Relaxed crystal structures

SrEuN (R3m), relaxed in r2SCAN+rVV10:
{"group": "R3m", "cell": {"a": 3.715, "c": 20.173}, "sites": [["Sr", "3a", 0, 0, 0], ["Eu", "3a", 0, 0, 0.4706], ["N", "3a", 0, 0, 0.7418]]}

Sr2Ca4N3 (C2/m), relaxed in r2SCAN+rVV10:
{"group": "C2/m", "cell": {"a": 6.313, "b": 10.95, "c": 7.041, "beta": 107.42}, "sites": [["Sr", "4i", 0.4047, 0, 0.2091], ["Ca", "8j", 0.3936, 0.334, 0.1829], ["N", "2a", 0, 0, 0], ["N", "4g", 0, 0.3273, 0]]}

LiSr2Be2N3 (C2/c), relaxed in PBE:
{"group": "C2/c", "cell": {"a": 6.297, "b": 10.683, "c": 6.569, "beta": 85.18}, "sites": [["Sr", "8f", 0.2555, 0.9311, 0.4024], ["Li", "4e", 0, 0.674, 0.25], ["Be", "8f", 0.1459, 0.2047, 0.4033], ["N", "4e", 0, 0.1243, 0.25], ["N", "8f", 0.3631, 0.1451, 0.5154]]}

LiSr2Be2N3 (C2/c), relaxed in r2SCAN+rVV10:
{"group": "C2/c", "cell": {"a": 6.216, "b": 10.608, "c": 6.54, "beta": 85.06}, "sites": [["Sr", "8f", 0.254, 0.9303, 0.4012], ["Li", "4e", 0, 0.672, 0.25], ["Be", "8f", 0.1457, 0.2048, 0.4035], ["N", "4e", 0, 0.124, 0.25], ["N", "8f", 0.3634, 0.1448, 0.5161]]}

LiSr2Mg2N3 (C2/c), relaxed in PBE:
{"group": "C2/c", "cell": {"a": 7.057, "b": 12.094, "c": 6.672, "beta": 80.54}, "sites": [["Sr", "8f", 0.265, 0.9446, 0.4062], ["Li", "4e", 0, 0.6591, 0.25], ["Mg", "8f", 0.1311, 0.1978, 0.4033], ["N", "4e", 0, 0.085, 0.25], ["N", "8f", 0.3758, 0.1367, 0.5199]]}

LiSr2Mg2N3 (P63/mmc), relaxed in PBE:
{"group": "P6_3/mmc", "cell": {"a": 3.677, "c": 20.075}, "sites": [["Sr", "4e", 0, 0, 0.158], ["Mg", "4f", "1/3", "2/3", 0.0415], ["N", "4f", "1/3", "2/3", 0.9301], ["N", "2c", "1/3", "2/3", 0.25], ["Li", "2d", "1/3", "2/3", 0.75]]}

Li2Sr2BN3 (R-3m), relaxed in PBE:
{"group": "R-3m", "cell": {"a": 3.751, "c": 28.737}, "sites": [["Sr", "6c", 0, 0, 0.2855], ["Li", "6c", 0, 0, 0.1263], ["B", "3b", 0, 0, 0.5], ["N", "3a", 0, 0, 0], ["N", "6c", 0, 0, 0.4528]]}

LiSrMgN2 (P3m1), relaxed in r2SCAN+rVV10:
{"group": "P3m1", "cell": {"a": 3.573, "c": 6.176}, "sites": [["Sr", "1a", 0, 0, 0], ["Mg", "1b", "1/3", "2/3", 0.6075], ["Li", "1c", "2/3", "1/3", 0.3672], ["N", "1b", "1/3", "2/3", 0.2637], ["N", "1c", "2/3", "1/3", 0.7152]]}

Li2Sr4Mg6N7 (P3m1), relaxed in r2SCAN+rVV10:
{"group": "P3m1", "cell": {"a": 3.609, "c": 25.5}, "sites": [["Sr", "1c", "2/3", "1/3", 0], ["Sr", "1a", 0, 0, 0.3332], ["Sr", "1a", 0, 0, 0.5845], ["Sr", "1a", 0, 0, 0.8368], ["Li", "1b", "1/3", "2/3", 0.0777], ["Li", "1c", "2/3", "1/3", 0.1879], ["Mg", "1a", 0, 0, 0.1323], ["Mg", "1b", "1/3", "2/3", 0.2425], ["Mg", "1c", "2/3", "1/3", 0.4271], ["Mg", "1b", "1/3", "2/3", 0.4944], ["Mg", "1c", "2/3", "1/3", 0.6784], ["Mg", "1b", "1/3", "2/3", 0.7457], ["N", "1a", 0, 0, 0.0491], ["N", "1b", "1/3", "2/3", 0.1595], ["N", "1c", "2/3", "1/3", 0.2717], ["N", "1b", "1/3", "2/3", 0.4115], ["N", "1c", "2/3", "1/3", 0.5226], ["N", "1b", "1/3", "2/3", 0.6629], ["N", "1c", "2/3", "1/3", 0.7739]]}

Li2Sr4Mg6N7 (P-3m1), relaxed in r2SCAN+rVV10:
{"group": "P-3m1", "cell": {"a": 3.612, "c": 26.008}, "sites": [["N", "1a", 0, 0, 0], ["Mg", "2d", "1/3", "2/3", 0.035], ["Li", "2c", 0, 0, 0.0911], ["N", "2d", "1/3", "2/3", 0.1142], ["Mg", "2d", "2/3", "1/3", 0.1442], ["Mg", "2d", "1/3", "2/3", 0.2144], ["N", "2d", "2/3", "1/3", 0.2237], ["Sr", "2c", 0, 0, 0.3086], ["N", "2d", "1/3", "2/3", 0.3642], ["Sr", "2d", "2/3", "1/3", 0.4165]]}

Li2Sr4Mg6N7 (P3m1), relaxed in r2SCAN:
{"group": "P3m1", "cell": {"a": 3.622, "c": 25.498}, "sites": [["Sr", "1b", "1/3", "2/3", 0], ["Sr", "1a", 0, 0, 0.1117], ["Sr", "1a", 0, 0, 0.3637], ["Sr", "1c", "2/3", "1/3", 0.836], ["Li", "1a", 0, 0, 0.5793], ["Li", "1b", "1/3", "2/3", 0.6898], ["Mg", "1c", "2/3", "1/3", 0.2061], ["Mg", "1b", "1/3", "2/3", 0.2733], ["Mg", "1c", "2/3", "1/3", 0.4578], ["Mg", "1b", "1/3", "2/3", 0.5251], ["Mg", "1c", "2/3", "1/3", 0.6343], ["Mg", "1a", 0, 0, 0.7443], ["N", "1c", "2/3", "1/3", 0.0505], ["N", "1b", "1/3", "2/3", 0.1904], ["N", "1c", "2/3", "1/3", 0.3015], ["N", "1b", "1/3", "2/3", 0.4423], ["N", "1c", "2/3", "1/3", 0.5506], ["N", "1a", 0, 0, 0.6609], ["N", "1b", "1/3", "2/3", 0.7733]]}
